Relaxed surfaces of B2O3 (P3121)

Miller indices refer to the conventional cell with roughly a = 4.3 Å, c = 8.4 Å. A slab's termination, or an adsorbate's site, needn't be the most stable one. Unless it was free, the lattice is the bulk crystal's, which may come from another functional.

A (01-11) slab (24 B and 36 O atoms), relaxed in r2SCAN:
60
Lattice="4.3449 0 0 -2.1724 9.1934 0 0 0 25.8709" pbc="T T F"
O -0.378 7.655 6.572
O -0.458 5.3 6.872
B 0.187 6.51 7.034
O 0.396 0.261 7.053
B -0.079 1.464 7.42
O 2.903 1.632 7.358
B -0.939 8.496 7.501
O 0.73 2.536 7.733
B 2.103 2.654 7.763
O 1.287 6.569 7.87
B -0.681 4.65 8.058
O 2.59 3.833 8.23
O -0.676 8.252 8.836
B 1.028 5.98 9.077
O 0.012 5.052 9.185
O 4.211 0.289 10.02
B -1.254 8.611 10.021
O 1.75 6.364 10.162
O 2.554 1.766 10.636
B 3.551 0.928 11.035
B 2.076 2.952 11.105
O 0.714 3.106 11.058
O -0.676 8.155 11.181
O 2.888 4.003 11.449
B -0.091 4.161 11.396
B 1.453 6.128 11.483
O 0.403 5.35 11.872
O 3.821 0.633 12.35
B -1.179 7.709 12.371
O 2.125 6.815 12.456
O 2.125 1.897 13.415
B 3.166 1.003 13.5
O -0.524 8.078 13.521
O 0.403 3.362 13.999
B 1.453 2.584 14.388
O 2.888 4.708 14.422
B -0.091 4.551 14.475
O 3.669 0.556 14.69
O 0.714 5.605 14.813
B 2.076 5.76 14.766
B -0.794 7.783 14.836
O 2.554 6.945 15.235
O 1.75 2.347 15.709
B 3.09 0.1 15.85
O -0.134 8.422 15.851
O 0.013 3.659 16.686
B 1.028 2.732 16.794
O 3.669 0.459 17.035
O 2.59 4.878 17.641
B -0.681 4.061 17.813
O 1.287 2.142 18.001
B 2.103 6.057 18.108
O 0.73 6.176 18.138
B 3.406 0.215 18.37
O -1.442 7.079 18.513
B -0.079 7.247 18.451
B 0.187 2.201 18.837
O 0.396 8.45 18.818
O -0.458 3.411 18.999
O 3.967 1.056 19.299

A (10-10) slab (18 B and 27 O atoms), relaxed in r2SCAN with the first 19 atoms held:
45
Lattice="4.3449 0 0 0 8.3881 0 0 0 24.7321" pbc="T T F"
O 4.23 3.878 10.294
O 2.519 0 10.353
B 3.534 7.476 10.383
B 0.946 4.68 10.617
B 2.038 0.912 11.247
O 0.675 1.082 11.264
O 3.785 6.674 11.463
O 1.613 4.511 11.805
O 2.847 1.714 12.004
B 4.21 1.884 12.021
B 3.118 6.504 12.652
O 0.346 2.796 12.915
B 1.362 3.708 12.885
O 2.057 7.307 12.974
O 3.652 5.592 13.515
O 0.346 0 14.116
O 2.057 3.878 14.057
B 1.362 7.476 14.146
B 3.118 4.68 14.379
O 3.578 1.729 6.586
O 1.411 2.567 6.804
B 0.517 1.58 7.027
B 2.666 2.398 7.314
O 1.325 6.585 7.618
O 0.924 0.509 7.742
O 4.329 4.669 8.051
B 0.689 7.651 8.188
B 0.974 5.53 8.423
O 2.935 2.856 8.594
B 3.82 3.804 8.981
O 4.221 7.307 9.233
O 1.607 5.384 9.645
B 3.891 0.15 15.213
O 2.801 0.971 15.158
O 1.567 6.69 15.242
O 3.704 4.426 15.603
B 0.619 6.728 16.243
B 2.26 1.481 16.307
O 3.977 7.651 16.261
O 0.895 1.479 16.443
B 0.115 4.575 16.746
B 0.021 2.287 17.123
O 0.629 5.752 17.174
O 3.058 1.928 17.307
O 0.421 3.509 17.529
